Relaxed structures: Pnma PtSi(101) on I4/mmm Ba2ZrS4(110)

2 cells of PtSi(101) on 1 of Ba2ZrS4(110), with [010] along [1-10]; the film is strained by −2.8% and −3.5% in the plane and +3.0% along its normal. The learned potential PET-MAD placed the film on the substrate, for up to three pairs of terminations. DFT then relaxed up to 6 Å on each side of the interface, with the rest of the substrate held and the rest of the film rigid, and the same atoms of each slab alone.

The interface (14 Ba, 24 Pt, 28 S, 24 Si and 7 Zr atoms), relaxed in r2SCAN+rVV10:
97
Lattice="7.0123 0 0 -3.5062 7.8818 0 0 0 50.4" pbc="T T F"
S 4.852 0.002 7.065
Zr 3.24 7.876 8.508
S 0.225 2.466 8.619
S 3.738 5.41 8.605
Ba 3.608 2.323 8.822
Ba 0.101 5.553 8.827
S 1.92 -0.001 10.139
S 1.935 7.87 10.51
Zr -0.05 7.878 12.042
Ba 0.066 2.213 12.119
S 3.533 2.592 12.095
S 0.017 5.284 12.103
Ba 3.579 5.662 12.125
S 1.753 0 13.827
S 5.259 0 13.827
Zr 0 0 15.58
Ba 3.506 2.236 15.58
S 0 2.579 15.58
S 3.506 5.303 15.58
Ba 0 5.645 15.58
S 1.753 0 17.333
S 5.259 0 17.333
Zr 3.506 0 19.086
Ba 0 2.236 19.086
S 3.506 2.579 19.086
S 0 5.303 19.086
Ba 3.506 5.645 19.086
S 1.753 0 20.839
S 5.259 0 20.839
Zr 0 0 22.592
Ba 3.506 2.236 22.592
S 0 2.579 22.592
S 3.506 5.303 22.592
Ba 0 5.645 22.592
S 1.753 0 24.345
S 5.259 0 24.345
Ba 0.083 2.208 25.894
S 0.06 5.296 26.046
Ba 3.49 5.706 25.971
Zr 3.515 0.026 26.136
S 3.421 2.602 26.079
S 5.436 0.199 27.747
S -1.707 7.764 28.004
Ba 0 5.394 29.213
Ba 3.482 2.216 29.372
S 3.383 5.274 29.375
Zr 6.929 0.008 29.751
S 0.436 2.445 29.961
S 1.065 7.684 30.822
Si 3.034 5.149 31.609
Pt 1.229 3.659 32.231
Pt 2.849 7.402 32.447
Pt 4.415 3.493 32.533
Si -0.754 5.005 32.509
Pt -0.74 7.422 32.468
Si -0.758 1.878 33.133
Si 2.757 1.825 33.192
Si -2.477 7.712 34.041
Si 1.058 7.682 34.086
Si 1.153 4.513 34.441
Si 4.522 4.48 34.696
Pt 0.971 2.185 34.863
Pt -0.66 6.014 34.945
Pt 4.542 2.097 34.979
Pt 2.811 6.085 35.009
Pt -2.438 7.702 36.524
Pt -0.759 3.776 36.57
Pt 2.759 3.777 36.558
Pt 1.021 7.695 36.571
Si 2.77 1.444 36.749
Si 6.306 1.423 36.748
Si -0.727 6.066 37.415
Si 2.779 6.066 37.415
Si 1.027 4.08 38.223
Si 4.533 4.08 38.223
Si 1.029 0.82 38.874
Si 4.535 0.82 38.874
Pt -0.726 2.426 39.099
Pt 2.78 2.426 39.099
Pt -2.484 6.355 39.058
Pt 1.023 6.355 39.058
Pt 2.777 0.092 40.658
Pt 6.283 0.092 40.658
Pt 1.027 4.066 40.656
Pt 4.534 4.066 40.656
Si -0.724 5.615 41.03
Si 2.782 5.615 41.03
Si -0.722 2.357 41.614
Si 2.784 2.357 41.614
Si 1.029 0.3 42.508
Si 4.535 0.3 42.508
Pt 1.029 2.584 43.142
Pt 4.536 2.584 43.142
Pt -0.727 6.512 43.186
Pt 2.779 6.512 43.186
Si 1.027 4.934 43.348
Si 4.533 4.934 43.348

The slab of I4/mmm Ba2ZrS4(110) alone (14 Ba, 28 S and 7 Zr atoms), relaxed in r2SCAN+rVV10:
49
Lattice="7.0123 0 0 -3.5062 7.8818 0 0 0 38.4" pbc="T T F"
S 4.852 0.002 7.184
Zr 3.24 7.876 8.627
S 0.225 2.466 8.738
S 3.738 5.41 8.725
Ba 3.608 2.323 8.942
Ba 0.101 5.553 8.946
S 1.92 -0.001 10.259
S 1.935 7.87 10.629
Ba 0.066 2.213 12.238
S 3.533 2.592 12.214
S 0.017 5.284 12.223
Ba 3.579 5.662 12.244
Zr -0.05 7.878 12.162
S 1.753 0 13.946
S 5.259 0 13.946
Zr 0 0 15.699
Ba 3.506 2.236 15.699
S 0 2.579 15.699
S 3.506 5.303 15.699
Ba 0 5.645 15.699
S 1.753 0 17.452
S 5.259 0 17.452
Zr 3.506 0 19.205
Ba 0 2.236 19.205
S 3.506 2.579 19.205
S 0 5.303 19.205
Ba 3.506 5.645 19.205
S 1.753 0 20.958
S 5.259 0 20.958
Zr 0 0 22.711
Ba 3.506 2.236 22.711
S 0 2.579 22.711
S 3.506 5.303 22.711
Ba 0 5.645 22.711
S 1.753 0 24.465
S 5.259 0 24.465
Ba 0.073 2.214 26.173
S 3.529 2.589 26.188
S 0.016 5.285 26.181
Ba 3.582 5.66 26.162
Zr -0.047 7.878 26.254
S 1.935 7.869 27.783
S -1.581 7.878 28.152
Ba 3.598 2.329 29.467
Ba 0.093 5.548 29.468
S 0.232 2.468 29.652
S 3.742 5.409 29.669
Zr 3.23 7.878 29.796
S 4.831 0.001 31.211

The strained slab of Pnma PtSi(101) alone (24 Pt and 24 Si atoms), relaxed in r2SCAN+rVV10:
48
Lattice="7.0123 0 0 -3.5062 7.8818 0 0 0 25.6" pbc="T T F"
Si 2.767 5.295 7.033
Si -0.744 4.988 7.559
Pt 2.774 7.564 7.565
Pt 1.25 3.617 7.666
Pt 4.275 3.612 7.673
Pt -0.736 7.393 7.752
Si -0.725 1.989 8.221
Si 2.766 1.792 8.412
Si -2.554 7.714 9.187
Si 1.088 7.707 9.181
Si 1.068 4.475 9.833
Si 4.497 4.474 9.835
Pt 0.952 2.112 10.131
Pt 4.622 2.108 10.116
Pt -0.725 5.977 10.183
Pt 2.782 6.073 10.203
Pt -2.469 7.689 11.738
Pt 0.997 7.691 11.731
Pt 2.779 3.75 11.762
Pt -0.726 3.755 11.799
Si 2.771 1.421 11.918
Si 6.277 1.397 11.949
Si -0.723 6.048 12.615
Si 2.783 6.048 12.615
Si 1.031 4.062 13.423
Si 4.537 4.062 13.423
Si 1.033 0.802 14.074
Si 4.539 0.802 14.074
Pt -0.722 2.409 14.3
Pt 2.784 2.409 14.3
Pt -2.479 6.338 14.258
Pt 1.027 6.338 14.258
Pt 2.781 0.074 15.858
Pt 6.288 0.074 15.858
Pt 1.032 4.048 15.856
Pt 4.538 4.048 15.856
Si -0.72 5.597 16.23
Si 2.787 5.597 16.23
Si -0.718 2.339 16.815
Si 2.788 2.339 16.815
Si 1.034 0.282 17.709
Si 4.54 0.282 17.709
Pt 1.034 2.567 18.343
Pt 4.54 2.567 18.343
Pt -0.723 6.494 18.386
Pt 2.783 6.494 18.386
Si 1.031 4.916 18.548
Si 4.537 4.916 18.548
